Relaxed surfaces of Ta3Ga7Al2 (C2/m)

Miller indices refer to the conventional cell with roughly a = 13.8 Å, b = 5.4 Å, c = 5.1 Å, beta = 97.4°. A slab's termination, or an adsorbate's site, needn't be the most stable one. Unless it was free, the lattice is the bulk crystal's, which may come from another functional.

A (100) slab with C added as an adsorbate (4 Al, 1 C, 14 Ga and 6 Ta atoms), relaxed in RPBE with the first 16 atoms held:
25
Lattice="5.1657 0 0 0 5.4682 0 0 0 26.4901" pbc="T T F"
Ga 1.371 0 5.839
Ga 3.984 1.428 6.132
Ga 3.984 4.04 6.132
Ta 1.361 2.734 6.331
Ta 5.13 0 8.51
Al 2.524 1.359 8.479
Ga 5.02 2.734 8.495
Al 2.524 4.109 8.479
Ga 3.678 0 10.771
Ga 1.127 1.377 10.824
Ga 1.127 4.091 10.824
Ta 3.705 2.734 10.866
Ta 2.313 0 13.124
Ga 4.892 1.357 13.166
Ga 2.34 2.734 13.219
Ga 4.892 4.112 13.166
Al 3.469 1.371 15.493
Ta 0.884 2.72 15.496
Al 3.49 4.084 15.549
Ga 0.988 5.452 15.474
Ta 4.635 0.147 17.76
Ga 1.932 4.241 17.819
Ga 1.903 1.455 17.915
Ga 4.521 3.078 18.536
C 3.623 1.358 18.935

A (100) slab with C added as an adsorbate (4 Al, 1 C, 14 Ga and 6 Ta atoms), relaxed in RPBE with the first 16 atoms held:
25
Lattice="5.1657 0 0 0 5.4682 0 0 0 26.4901" pbc="T T F"
Ga 1.371 0 5.839
Ga 3.984 1.428 6.132
Ga 3.984 4.04 6.132
Ta 1.361 2.734 6.331
Ta 5.13 0 8.51
Al 2.524 1.359 8.479
Ga 5.02 2.734 8.495
Al 2.524 4.109 8.479
Ga 3.678 0 10.771
Ga 1.127 1.377 10.824
Ga 1.127 4.091 10.824
Ta 3.705 2.734 10.866
Ta 2.313 0 13.124
Ga 4.892 1.357 13.166
Ga 2.34 2.734 13.219
Ga 4.892 4.112 13.166
Al 3.508 4.108 15.413
Al 3.47 1.411 15.545
Ta 0.882 2.76 15.485
Ga 1.026 0.034 15.561
Ta 4.64 0.012 17.745
Ga 2.206 3.972 17.722
Ga 2.18 1.234 18.101
Ga 4.803 2.938 18.534
C 0.385 1.186 19.038

A (100) slab with C added as an adsorbate (4 Al, 1 C, 14 Ga and 6 Ta atoms), relaxed in RPBE with the first 16 atoms held:
25
Lattice="5.1657 0 0 0 5.4682 0 0 0 26.4901" pbc="T T F"
Ga 1.371 0 5.839
Ga 3.984 1.428 6.132
Ga 3.984 4.04 6.132
Ta 1.361 2.734 6.331
Ta 5.13 0 8.51
Al 2.524 1.359 8.479
Ga 5.02 2.734 8.495
Al 2.524 4.109 8.479
Ga 3.678 0 10.771
Ga 1.127 1.377 10.824
Ga 1.127 4.091 10.824
Ta 3.705 2.734 10.866
Ta 2.313 0 13.124
Ga 4.892 1.357 13.166
Ga 2.34 2.734 13.219
Ga 4.892 4.112 13.166
Al 3.405 1.385 15.465
Ta 0.845 2.672 15.545
Ga 0.988 5.401 15.454
Al 3.477 4.131 15.564
Ta 4.834 0.52 17.638
C 0.666 2.291 17.74
Ga 1.692 4.139 17.924
Ga 2.388 1.279 18.271
Ga 4.205 3.413 18.463

A (100) slab (4 Al, 14 Ga and 6 Ta atoms), relaxed in RPBE with the first 16 atoms held:
24
Lattice="5.1657 0 0 0 5.4682 0 0 0 26.4901" pbc="T T F"
Ga 1.371 0 5.839
Ga 3.984 1.428 6.132
Ga 3.984 4.04 6.132
Ta 1.361 2.734 6.331
Ta 5.13 0 8.51
Al 2.524 1.359 8.479
Ga 5.02 2.734 8.495
Al 2.524 4.109 8.479
Ga 3.678 0 10.771
Ga 1.127 1.377 10.824
Ga 1.127 4.091 10.824
Ta 3.705 2.734 10.866
Ta 2.313 0 13.124
Ga 4.892 1.357 13.166
Ga 2.34 2.734 13.219
Ga 4.892 4.112 13.166
Ga 0.996 0.001 15.493
Al 3.496 1.376 15.508
Ta 0.894 2.735 15.484
Al 3.496 4.097 15.513
Ta 4.653 0.007 17.664
Ga 2.035 1.317 17.849
Ga 2.03 4.17 17.857
Ga 4.64 2.74 18.148
